Computed properties of Ca2Ir3As4 (P4mm)

This crystal was built from Ca2Ni3As4 (P4mm; itself a constructed crystal) by replacing Ni by Co, then replacing Co by Ir.

Method
The geometry is from r2SCAN (VASP, 450 eV cutoff) under symmetry constraints. Single-point runs followed with the hybrid HSE06 (VASP). Values from PBEsol (Quantum ESPRESSO) and the machine-learned potential MACE-MPA-0 follow a separate relaxation.

Computing times, on virtual CPUs of a shared Intel Xeon server
Method | k-points | One run
r2SCAN (VASP) | 8×8×3 | not given
PBEsol (Quantum ESPRESSO) | 8×8×3 | 85 s on 6 CPUs
LAK (VASP) | 8×8×3 | not given
mBEEF (VASP) | 8×8×3 | not given
HSE06 (VASP) | 8×8×4 | not given
MACE-MPA-0 | n/a | under 1 s on 1 CPU
One run is the wall time to compute the 9-atom cell from scratch, at fixed geometry with those k-points, plus any analysis of its bands, orbitals and charges, which differs between methods. HSE06 (VASP) takes its exact exchange from every second k-point along each axis.

HSE06 tends to make a metal's bands too wide and its moments too large, so a GGA is often nearer to measurement. The density of states is a broadened average over interpolated bands, and can be 20% or more from the value at the Fermi level itself.

Structure
The crystal is tetragonal, P4mm (No. 99), with a = 4.148 Å, c = 9.983 Å. Its sites are Ca 1a (0, 0, 0.009), 1b (1/2, 1/2, 0.488); Ir 1a (0, 0, 0.365), 2c (0, 1/2, 0.749); As 1a (0, 0, 0.605), 1b (1/2, 1/2, 0.886), 2c (0, 1/2, 0.235).

Properties
Formation energy (eV/atom): r2SCAN gives −0.706, PBEsol gives −0.601, MACE-MPA-0 gives −0.602
Volume per atom (Å³): r2SCAN gives 19.08, PBEsol gives 18.64, MACE-MPA-0 gives 19.45
Density of states at E_F (states/eV per atom): r2SCAN gives 0.35, HSE06 gives 0.26, PBEsol gives 0.39

It has no band gap in r2SCAN, and the states at the Fermi level are mainly Ir d and As p. It has none in HSE06 either.

Stability
At 0 K, MACE-MPA-0 finds a vibration that is very soft or unstable.